Relaxed surfaces of AlVW2O10 (P-4)

Miller indices refer to the conventional cell with roughly a = 6.5 Å, c = 4.0 Å. A slab's termination, or an adsorbate's site, needn't be the most stable one. Unless it was free, the lattice is the bulk crystal's, which may come from another functional.

A (001) slab (3 Al, 30 O, 3 V and 6 W atoms), relaxed in r2SCAN:
42
Lattice="6.5803 0 0 0 6.5803 0 0 0 29.0898" pbc="T T F"
O 0 3.29 7.212
W 0 3.29 8.896
O 1.945 3.165 9.243
O 4.635 3.416 9.243
O 6.48 1.491 9.315
O 0.101 5.09 9.315
Al 0 0 10.217
V 3.29 3.29 10.246
O 1.542 0.1 11.104
O 5.038 6.48 11.104
O 3.414 1.898 11.244
O 3.166 4.682 11.244
O 0 3.29 11.504
W 3.29 0 11.651
W 0 3.29 13.223
O 3.29 0 13.378
O 1.925 3.154 13.546
O 4.656 3.427 13.546
O 6.472 1.486 13.604
O 0.109 5.094 13.604
Al 0 0 14.545
V 3.29 3.29 14.545
O 1.486 0.109 15.486
O 3.427 1.925 15.544
O 3.154 4.656 15.544
O 5.094 6.472 15.486
O 0 3.29 15.712
W 3.29 0 15.867
W 0 3.29 17.439
O 3.29 0 17.586
O 1.898 3.166 17.846
O 4.682 3.414 17.846
O 6.48 1.542 17.986
O 0.1 5.038 17.986
V 3.29 3.29 18.844
Al 0 0 18.873
O 1.491 0.101 19.775
O 3.416 1.945 19.847
O 3.165 4.635 19.847
O 5.09 6.48 19.775
W 3.29 0 20.194
O 3.29 0 21.878

A (211) slab (10 Al, 100 O, 10 V and 20 W atoms), relaxed in r2SCAN with the first 52 atoms held:
140
Lattice="10.1914 0 0 5.0814 14.7017 0 0 0 26.785" pbc="T T F"
V 2.541 1.46 11.628
V 10.177 8.811 11.628
O 1.926 3.028 11.847
O 9.563 10.379 11.847
O 7.037 3.242 11.872
O 4.482 10.593 11.872
O 6.308 0.196 12.11
O 1.388 0.32 12.132
O 3.753 7.547 12.11
O 9.024 7.671 12.132
O 9.716 4.026 12.211
O 11.839 5.802 12.173
O 7.161 11.377 12.211
O 9.284 13.153 12.173
O 6.821 5.938 12.284
O 14.458 13.289 12.284
O 4.584 4.146 12.387
O 12.221 11.496 12.387
O 3.958 1.285 12.547
O 11.594 8.635 12.547
O 9.179 1.313 12.72
O 6.624 8.664 12.72
Al 8.483 2.929 12.829
Al 5.928 10.28 12.829
W 7.528 7.163 13.286
W 15.164 14.514 13.286
W 5.19 0.163 13.573
W 2.635 7.514 13.573
V 4.234 4.397 14.029
V 11.871 11.748 14.029
O 3.62 5.965 14.249
O 11.257 13.316 14.249
O 8.73 6.179 14.274
O 6.175 13.53 14.274
O 8.002 3.134 14.512
O 3.082 3.257 14.534
O 5.447 10.484 14.512
O 10.718 10.608 14.534
O 5.896 1.388 14.574
O 11.41 6.963 14.612
O 3.341 8.739 14.574
O 8.855 14.314 14.612
O 0.879 1.524 14.685
O 8.515 8.875 14.685
O 6.278 7.083 14.788
O 13.915 14.433 14.788
O 5.652 4.222 14.949
O 13.288 11.572 14.949
O 10.873 4.25 15.122
O 8.318 11.601 15.122
Al 10.177 5.866 15.23
Al 7.622 13.217 15.23
O 11.273 7.916 7.243
O 3.526 0.49 7.265
O 9.719 1.552 7.339
O 9.336 5.855 7.299
O 6.478 9.236 7.523
O 6.043 13.333 7.624
O 3.907 3.182 7.897
O 11.559 10.595 7.91
W 4.061 1.457 8.538
O 8.568 3.733 8.516
W 11.744 8.867 8.551
V 8.745 5.544 8.716
W 9.319 2.067 8.921
O 8.031 7.309 9
W 7.009 8.813 9.087
O 5.479 0.561 9.218
O 3.015 8.035 9.223
V 5.88 13.487 9.179
Al 3.818 4.35 9.256
Al 11.421 11.757 9.26
O 0.149 0.273 9.554
O 7.937 1.246 9.836
O 2.235 4.592 9.796
O 7.098 5.078 9.812
O 9.815 11.913 9.771
O 4.647 12.257 9.803
O 2.821 1.263 9.879
O 10.577 2.879 9.893
O 10.477 8.625 9.863
O 7.78 10.223 9.85
O 10.013 5.604 9.956
O 4.615 5.74 10.021
O 12.302 13.106 10.045
O 5.018 3.234 10.071
O 5.549 8.413 10.081
O 12.616 10.588 10.085
O 7.421 13.099 10.094
Al 6.755 0.106 10.389
Al 4.178 7.396 10.417
W 6.024 4.426 11.029
W 13.622 11.736 11.047
W 11.097 4.598 11.114
W 8.496 12 11.106
W 1.571 2.753 15.746
W 9.179 10.074 15.765
W 6.875 3.153 15.984
W 4.42 10.512 16.042
V 8.368 0.017 16.417
O 10.602 9.093 16.444
O 2.893 1.661 16.482
V 5.838 7.343 16.485
O 8 1.61 16.673
O 5.342 9.063 16.705
O 12.057 13.763 16.771
O 7.548 4.391 16.902
O 9.779 6.086 16.906
O 4.488 6.369 16.937
O 5.137 11.885 16.903
O 2.621 4.389 17.02
O 7.364 13.37 16.957
O 5.542 2.509 17.099
O 13.166 10.162 17.101
O 10.01 11.855 17.135
O 10.827 2.584 17.38
O 7.064 7.102 17.45
O 8.314 9.823 17.397
Al 11.87 9.117 17.643
O 14.538 14.222 17.616
Al 4.123 1.702 17.711
W 10.692 13.26 17.931
O 12.513 7.541 17.952
O 4.571 0.026 18.109
W 3.001 5.802 18.06
W 6.011 13.359 18.134
W 9.763 5.989 18.7
V 1.467 2.035 18.924
O 1.315 0.199 19.017
V 9.223 9.399 18.968
O 10.898 9.766 18.981
O 3.156 2.304 19.071
O 11.435 5.47 19.106
O 8.736 4.788 19.305
O 3.928 5.389 19.418
O 9.24 7.619 19.378
O 6.215 12.215 19.362
O 11.353 12.82 19.433
O 8.561 10.191 20.144
O 10.929 2.637 20.169

A (111) slab (4 Al, 40 O, 4 V and 8 W atoms), relaxed in r2SCAN with the first 24 atoms held:
56
Lattice="7.7822 0 0 2.2181 7.4594 0 0 0 27.4549" pbc="T T F"
O 6.067 7.428 11.397
W 8.768 3.638 11.51
O 2.701 3.185 12.005
O 4.806 5.049 12.038
Al 4.455 3.323 12.1
V 9.455 7.053 12.1
O 3.356 7.281 12.106
O 9.102 5.402 12.286
W 5.142 6.738 12.689
O 7.843 2.948 12.803
O 6.538 0.46 13.382
O 5.226 2.727 13.568
O 6.606 5.954 13.723
O 2.869 0.676 13.887
O 3.849 5.774 14.496
W 6.55 1.983 14.609
O 0.482 1.531 15.105
O 2.588 3.394 15.137
Al 2.237 1.669 15.199
V 7.237 5.398 15.199
O 8.92 5.627 15.205
O 6.884 3.747 15.385
W 2.924 5.083 15.789
O 5.625 1.293 15.902
O 2.991 4.865 7.1
O 1.289 2.474 7.5
O 6.202 1.833 8.276
W 3.261 5.536 8.634
O 3.198 7.383 8.555
V 1.664 1.595 8.734
O 3.418 1.591 8.901
O 7.143 6.877 8.919
O 4.953 5.135 9.157
W 5.204 1.175 9.469
O 2.154 4.807 9.797
Al 6.41 5.678 9.89
O 0.961 2.279 10.202
O 6.594 0.238 10.681
O 7.36 4.525 10.662
O 5.138 2.464 10.765
O 6.546 6.281 16.458
O 2.909 1.059 16.673
O 4.305 4.379 16.897
O 2.863 6.584 16.909
O 1.544 4.27 17.501
Al 7.475 0.26 17.692
W 4.179 0.36 17.788
O 8.15 1.706 18.29
O 8.152 7.315 18.257
O 4.519 2.087 18.547
V 4.807 3.817 18.477
W 8.287 3.483 18.685
O 6.58 4.169 18.703
O 5.463 7.064 18.975
O 3.955 4.516 19.588
O 1.189 3.647 20.228

A (120) slab (8 Al, 80 O, 8 V and 16 W atoms), relaxed in r2SCAN with the first 38 atoms held:
112
Lattice="8.3095 0 0 0 14.7141 0 0 0 26.5113" pbc="T T F"
O 2.998 10.955 11.574
O 7.153 10.955 11.574
W 0.791 0 11.784
O 3.212 0 11.784
W 4.945 0 11.784
O 7.367 0 11.784
V 2.077 7.357 11.784
V 6.232 7.357 11.784
O 2.998 3.759 11.994
O 7.153 3.759 11.994
O 1.156 1.681 12.439
O 5.311 1.681 12.439
O 3.062 8.489 12.579
O 7.217 8.489 12.579
O 1.093 6.562 12.917
O 5.247 6.562 12.917
Al 2.077 2.943 13.256
Al 6.232 2.943 13.256
O 0.943 10.3 13.256
W 3.364 10.3 13.256
O 5.098 10.3 13.256
W 7.519 10.3 13.256
O 1.093 14.038 13.595
O 5.247 14.038 13.595
O 3.062 12.11 13.932
O 7.217 12.11 13.932
O 1.156 4.204 14.072
O 5.311 4.204 14.072
O 2.998 2.127 14.517
O 7.153 2.127 14.517
W 0.791 5.886 14.727
O 3.212 5.886 14.727
W 4.945 5.886 14.727
O 7.367 5.886 14.727
V 2.077 13.243 14.727
V 6.232 13.243 14.727
O 2.998 9.645 14.937
O 7.153 9.645 14.937
O 4.559 12.714 6.69
O 1.12 1.719 7.537
O 0.971 8.628 7.453
O 5.994 0.316 7.56
O 5.395 7.557 7.828
O 3.347 0.292 8.029
O 5.082 2.74 8.005
W 4.708 13.554 8.147
Al 5.256 5.882 8.276
V 2.109 1.315 8.694
V 5.96 1.607 8.679
O 6.718 5.134 8.739
O 3.692 5.391 8.736
O 3.209 8.921 8.9
O 6.218 12.815 8.929
W 0.666 9.167 9.034
W 4.92 8.871 9.064
O 7.209 9.077 9.165
O 3.467 12.698 9.235
O 1.202 10.877 9.313
O 2.836 2.825 9.429
O 7.318 2.565 9.464
O 5.213 10.563 9.545
O 1.167 0.605 10.001
O 5.183 0.659 10.003
O 0.83 4.521 10.156
W 7.433 4.234 10.252
W 3.396 4.311 10.308
Al 2.269 11.943 10.284
Al 6.148 11.822 10.38
O 5.106 4.091 10.513
O 1.137 8.06 10.483
O 5.028 7.993 10.636
O 7.129 6.225 11.006
O 3.03 6.176 11.081
O 1.192 13.017 11.151
O 5.29 12.964 11.354
O 1.135 7.636 15.157
O 5.347 7.583 15.36
O 7.185 14.424 15.43
O 2.975 14.375 15.505
O 0.873 12.607 15.875
O 0.951 1.795 15.998
O 5.291 12.54 16.029
Al 1.993 8.778 16.131
W 7.551 1.574 16.203
Al 6.424 8.657 16.228
W 3.278 1.651 16.26
O 4.985 1.365 16.355
O 1.028 5.227 16.509
O 5.321 5.28 16.51
O 3.163 3.32 17.048
O 1.058 10.037 16.967
O 6.991 3.061 17.082
O 5.357 9.722 17.199
O 7.621 7.902 17.276
O 3.055 11.522 17.346
W 0.765 11.729 17.447
W 4.821 11.433 17.477
O 2.063 7.785 17.583
O 7.364 11.679 17.611
O 7.847 0.494 17.775
O 2.564 0.752 17.773
V 1.806 4.279 17.832
V 6.264 4.571 17.817
Al 1.102 0.003 18.235
W 0.553 7.045 18.364
O 0.927 3.146 18.506
O 7.501 5.593 18.482
O 1.241 13.042 18.684
O 5.275 4.167 18.974
O 1.839 5.57 18.952
O 5.126 11.972 19.058
O 0.405 7.886 19.821

A (101) slab (4 Al, 40 O, 4 V and 8 W atoms), relaxed in r2SCAN with the first 20 atoms held:
56
Lattice="6.5803 0 0 0 7.7822 0 0 0 28.6302" pbc="T T F"
W 3.29 4.858 12.349
O 4.659 1.244 12.404
O 1.922 0.898 12.622
O 1.493 5.194 12.569
O 5.087 4.913 12.747
W 0 1.232 12.768
Al 0 5.545 13.437
O 6.414 7.3 13.418
O 3.085 3.395 13.63
O 0 2.158 14.234
O 3.29 6.151 14.396
O 0.166 4.774 15.013
O 3.495 1.08 15.091
V 3.29 2.763 15.193
O 4.659 3.462 15.917
W 3.29 7.077 15.862
O 1.922 3.116 16.135
O 1.493 7.412 16.083
W 0 3.45 16.281
O 5.087 7.131 16.26
O 3.226 1.445 7.215
O 0.241 7.35 7.794
O 3.481 4.262 8.071
W 3.256 2.359 8.627
O 1.473 2.731 8.956
O 4.529 6.675 8.987
O 5.048 2.38 9.095
V 3.398 5.43 9.301
O 1.89 6.088 9.329
W 6.467 6.601 9.288
O 6.229 4.779 9.64
Al 6.53 3.048 9.772
O 3.051 1.072 10.124
O 3.358 4.119 10.69
O 0.005 7.703 10.662
O 0.147 2.522 11.453
O 3.503 6.591 11.533
V 3.289 0.536 11.692
O 6.41 1.736 16.797
Al 0 7.759 16.948
O 3.104 5.711 17.166
O 3.294 0.669 17.739
O 6.56 4.171 17.881
O 0.191 7.243 18.572
V 3.309 5.37 18.894
O 3.493 3.737 18.955
W 3.305 1.631 19.237
O 1.519 2.245 19.311
O 5.153 1.995 19.405
Al 6.558 2.985 19.484
O 4.703 6.087 19.545
O 1.941 5.794 19.812
W 0.028 6.144 20.046
O 3.192 0.553 20.546
O 6.445 4.367 20.541
O 6.573 7.092 21.439

A (201) slab (5 Al, 50 O, 5 V and 10 W atoms), relaxed in r2SCAN with the first 30 atoms held:
70
Lattice="6.5803 0 0 0 10.5995 0 0 0 28.9129" pbc="T T F"
V 3.29 2.843 11.824
Al 0 8.143 11.824
O 3.495 1.222 12.286
O 4.659 3.742 12.275
O 3.29 9.032 12.529
O 1.922 3.488 12.596
W 0 3.852 12.623
O 3.085 6.178 12.719
O 0.166 7.938 13.567
W 3.29 10.391 13.605
O 1.493 0.181 13.702
O 0 5.211 13.699
O 6.414 2.45 13.805
O 5.087 10.575 13.962
Al 0 0.801 14.404
V 3.29 6.1 14.404
O 3.495 4.479 14.865
O 4.659 6.999 14.855
O 3.29 1.69 15.108
O 1.922 6.745 15.176
W 0 7.109 15.203
O 3.085 9.435 15.299
O 0.166 0.596 16.146
W 3.29 3.049 16.184
O 1.493 3.439 16.281
O 0 8.468 16.279
O 6.414 5.707 16.384
O 5.087 3.233 16.541
Al 0 4.058 16.983
V 3.29 9.357 16.983
O 3.32 2.763 7.376
O 3.274 9.982 7.454
O 1.582 4.598 8.377
O 5.041 4.538 8.493
W 3.294 3.946 8.586
O 0.07 2.235 8.95
V 3.306 10.159 9.011
Al 0.054 3.988 9.097
O 4.803 0.417 9.476
O 1.776 0.291 9.557
O 3.413 8.533 9.687
O 3.295 5.721 10.013
W 6.577 0.733 10.084
O 3.142 2.862 10.081
O 0.14 4.39 10.854
W 3.283 7.168 10.982
O 6.499 9.724 11.032
O 1.475 7.452 11.157
O 5.077 7.329 11.392
O 0.006 1.76 11.478
O 4.639 10.231 17.408
O 3.427 7.697 17.736
O 1.965 10.068 17.709
O 3.112 2.085 17.823
O 3.337 4.937 17.784
W 0.012 10.426 17.85
O 0.169 4.189 18.696
W 3.393 6.274 18.849
O 6.452 9.017 18.853
O 6.576 1.213 18.968
V 3.313 1.896 19.551
O 4.99 6.213 19.711
O 1.805 6.26 19.742
Al 0.115 5.493 19.818
O 3.505 0.37 19.921
O 4.728 2.821 20.001
O 1.859 2.542 20.305
W 6.572 2.716 20.53
O 0.049 4.417 21.223
O 6.369 1.765 21.91

A (210) slab (8 Al, 80 O, 8 V and 16 W atoms), relaxed in r2SCAN with the first 42 atoms held:
112
Lattice="8.3095 0 0 0 14.7141 0 0 0 26.5113" pbc="T T F"
O 3.062 8.673 11.355
O 7.217 8.673 11.355
O 2.998 3.462 11.723
O 7.153 3.462 11.723
W 0.791 0 11.784
O 3.212 0 11.784
W 4.945 0 11.784
O 7.367 0 11.784
V 2.077 7.357 11.784
V 6.232 7.357 11.784
O 2.998 11.252 11.846
O 7.153 11.252 11.846
O 3.062 6.042 12.213
O 7.217 6.042 12.213
O 1.156 13.181 12.736
O 5.311 13.181 12.736
O 1.093 7.786 13.1
O 5.247 7.786 13.1
O 0.943 4.414 13.256
W 3.364 4.414 13.256
O 5.098 4.414 13.256
W 7.519 4.414 13.256
Al 2.077 11.771 13.256
Al 6.232 11.771 13.256
O 1.093 1.043 13.412
O 5.247 1.043 13.412
O 1.156 10.361 13.775
O 5.311 10.361 13.775
O 3.062 2.787 14.298
O 7.217 2.787 14.298
V 2.077 1.471 14.727
V 6.232 1.471 14.727
W 0.791 8.828 14.727
O 3.212 8.828 14.727
W 4.945 8.828 14.727
O 7.367 8.828 14.727
O 2.998 12.291 14.665
O 7.153 12.291 14.665
O 2.998 5.366 14.789
O 7.153 5.366 14.789
O 3.062 0.156 15.156
O 7.217 0.156 15.156
O 4.278 1.994 6.427
O 1.064 6.018 7.455
O 1.131 13.104 7.597
O 5.546 14.465 7.583
O 5.247 6.991 7.71
W 4.521 1.412 7.991
O 3.173 14.696 8.356
O 6.036 2.294 8.61
Al 5.225 8.529 8.607
V 2.148 13.384 8.772
V 6.472 13.716 8.847
O 3.657 9.186 8.855
O 6.719 9.316 8.898
O 3.353 2.432 9.006
O 7.555 0.098 9.141
W 0.64 5.674 9.061
O 3.199 5.725 9.095
O 7.175 5.733 9.075
W 4.916 5.837 9.109
O 3.085 11.841 9.139
O 7.148 11.994 9.114
O 1.072 3.995 9.566
O 5.284 4.331 10.004
O 0.826 10.307 10.096
W 7.409 10.532 10.185
O 1.242 13.693 10.237
O 5.31 13.797 10.155
Al 2.213 2.812 10.267
Al 6.211 2.866 10.309
O 5.166 7.254 10.286
W 3.421 10.452 10.266
O 1.112 6.955 10.363
O 5.132 10.577 10.5
O 1.178 1.543 10.847
O 5.266 1.601 10.972
O 1.111 7.227 15.539
O 5.333 7.285 15.664
O 0.977 12.965 16.011
O 5.267 1.874 16.149
O 1.011 1.574 16.225
Al 2.056 5.962 16.202
Al 6.368 6.016 16.245
W 7.576 13.091 16.245
O 5.397 9.85 16.274
W 3.254 13.01 16.327
O 1.156 9.745 16.356
O 4.98 13.235 16.415
O 1.129 4.497 16.507
O 5.227 4.833 16.945
W 0.761 2.992 17.402
O 3.02 3.096 17.436
O 7.354 3.103 17.417
W 4.795 3.154 17.45
O 3.4 8.73 17.371
O 2.993 11.549 17.397
O 7.24 11.701 17.373
O 7.508 6.396 17.505
O 2.564 14.227 17.614
V 2.317 9.827 17.664
V 6.303 10.159 17.739
O 7.811 14.357 17.657
Al 1.07 0.299 17.904
O 1.881 6.534 17.901
O 7.328 8.847 18.155
W 0.366 7.417 18.52
O 1.092 1.838 18.801
O 1.391 9.078 18.928
O 5.285 10.438 18.915
O 5.218 2.811 19.057
O 0.123 6.835 20.084

A (110) slab (6 Al, 60 O, 6 V and 12 W atoms), relaxed in r2SCAN with the first 32 atoms held:
84
Lattice="8.3095 0 0 0 9.306 0 0 0 28.699" pbc="T T F"
Al 2.077 0 12.023
Al 6.232 0 12.023
V 2.077 4.653 12.023
V 6.232 4.653 12.023
O 3.062 3.541 12.846
O 7.217 3.541 12.846
O 1.156 8.133 12.962
O 5.311 8.133 12.962
O 1.093 5.476 13.135
O 5.247 5.476 13.135
O 2.998 0.939 13.196
O 7.153 0.939 13.196
O 0.943 2.327 14.35
W 3.364 2.327 14.35
O 5.098 2.327 14.35
W 7.519 2.327 14.35
W 0.791 6.98 14.35
O 3.212 6.98 14.35
W 4.945 6.98 14.35
O 7.367 6.98 14.35
O 2.998 3.714 15.503
O 7.153 3.714 15.503
O 1.093 8.483 15.564
O 5.247 8.483 15.564
O 1.156 5.826 15.737
O 5.311 5.826 15.737
O 3.062 1.112 15.853
O 7.217 1.112 15.853
V 2.077 0 16.676
V 6.232 0 16.676
Al 2.077 4.653 16.676
Al 6.232 4.653 16.676
O 5.408 3.219 8.131
O 3.082 8.049 8.138
O 7.654 8.271 8.231
O 1.293 3.268 8.366
O 4.979 0.454 8.46
O 1.414 0.745 8.638
O 3.756 5.338 8.558
O 6.8 5.79 8.773
Al 5.427 4.767 8.939
V 2.963 0.284 9.021
W 5.296 1.903 9.409
O 7.298 2.11 9.514
W 3.267 6.757 9.524
O 3.402 1.977 9.611
W 7.704 7.212 9.554
W 0.748 2.352 9.715
O 1.176 6.791 9.654
O 4.866 7.185 10.015
O 2.901 8.711 10.55
O 5.381 3.989 10.569
O 1.058 3.834 10.903
O 7.253 8.382 10.89
O 5.414 1.231 11.114
O 1.165 1.223 11.159
O 3.012 5.835 11.23
O 7.229 5.756 11.376
O 3.074 8.203 17.323
O 5.319 3.43 17.54
O 7.167 8.124 17.469
O 1.259 3.422 17.585
O 5.213 0.819 17.796
O 3.098 5.577 17.809
O 1.226 0.664 18.13
O 7.055 5.249 18.149
O 0.711 6.774 18.684
W 4.903 2.301 18.984
O 5.331 7.168 19.045
O 7.557 2.676 19.088
W 3.549 6.747 19.145
O 3.143 2.543 19.185
W 7.421 7.202 19.175
W 1.141 2.751 19.29
V 7.117 4.369 19.678
Al 1.272 9.192 19.76
O 2.645 8.169 19.926
O 5.569 3.908 20.061
O 7.911 8.621 20.142
O 0.824 4.199 20.239
O 5.448 1.385 20.333
O 3.499 5.688 20.468
O 1.253 1.434 20.568
O 7.237 5.91 20.561
